Relaxed crystal structures

N3S4Cl (Fmm2), relaxed in r2SCAN+D4:
{"group": "Fmm2", "cell": {"a": 6.185, "b": 10.755, "c": 9.895}, "sites": [["N", "4a", 0, 0, 0], ["N", "8c", 0, 0.1511, 0.2153], ["S", "8c", 0, 0.0973, 0.3633], ["S", "8c", 0, 0.135, 0.0609], ["Cl", "4a", 0, 0, 0.6242]]}

N3S4Cl (P21/m), relaxed in r2SCAN+D4:
{"group": "P2_1/m", "cell": {"a": 7.006, "b": 6.34, "c": 7.499, "beta": 98.66}, "sites": [["N", "2e", 0.0099, 0.25, 0.3425], ["N", "2e", 0.3753, 0.25, 0.1191], ["N", "2e", 0.3852, 0.25, 0.4773], ["S", "2e", 0.1678, 0.25, 0.5093], ["S", "2e", 0.1761, 0.25, 0.9898], ["S", "2e", 0.4952, 0.25, 0.3094], ["S", "2e", 0.9413, 0.25, 0.1329], ["Cl", "2e", 0.8182, 0.25, 0.7648]]}

N3S4Cl (Fmm2), relaxed in rev-vdW-DF2:
{"group": "Fmm2", "cell": {"a": 6.183, "b": 10.821, "c": 9.811}, "sites": [["N", "4a", 0, 0, 0], ["N", "8c", 0, 0.1528, 0.2184], ["S", "8c", 0, 0.0979, 0.3688], ["S", "8c", 0, 0.1356, 0.0615], ["Cl", "4a", 0, 0, 0.6296]]}

N3S4Br (P21/m), relaxed in r2SCAN+D4:
{"group": "P2_1/m", "cell": {"a": 7.051, "b": 6.474, "c": 7.611, "beta": 96.59}, "sites": [["N", "2e", 0.0141, 0.25, 0.3427], ["N", "2e", 0.3752, 0.25, 0.1065], ["N", "2e", 0.3859, 0.25, 0.4598], ["S", "2e", 0.1717, 0.25, 0.5007], ["S", "2e", 0.1771, 0.25, 0.9874], ["S", "2e", 0.4935, 0.25, 0.29], ["S", "2e", 0.9463, 0.25, 0.1383], ["Br", "2e", 0.8029, 0.25, 0.7636]]}

N2S3Cl2 (P21), relaxed in r2SCAN+D4:
{"group": "P2_1", "cell": {"a": 6.3, "b": 9.082, "c": 5.328, "beta": 101.64}, "sites": [["S", "2a", 0.6823, 0.064, 0.3549], ["S", "2a", 0.871, 0.9047, 0.7879], ["S", "2a", 1.1034, -0.0162, 0.5679], ["N", "2a", 0.6644, -0.0224, 0.6025], ["N", "2a", -0.065, 1.0491, 0.3361], ["Cl", "2a", 0.739, 0.3227, 0.951], ["Cl", "2a", 0.2541, 1.1725, 0.7842]]}

N2S3Cl (P-1), relaxed in r2SCAN+D4:
{"group": "P-1", "cell": {"a": 5.528, "b": 8.804, "c": 5.667, "alpha": 107.01, "beta": 100.26, "gamma": 112.78}, "sites": [["S", "2i", 0.3717, 0.1503, 0.1031], ["S", "2i", 1.1104, 0.1468, 0.3448], ["S", "2i", 0.2239, 0.4192, 0.1738], ["N", "2i", 0.4118, 0.3356, 0.0763], ["N", "2i", 0.1044, 0.3317, 0.3601], ["Cl", "2i", 0.2241, 0.8315, 0.2462]]}
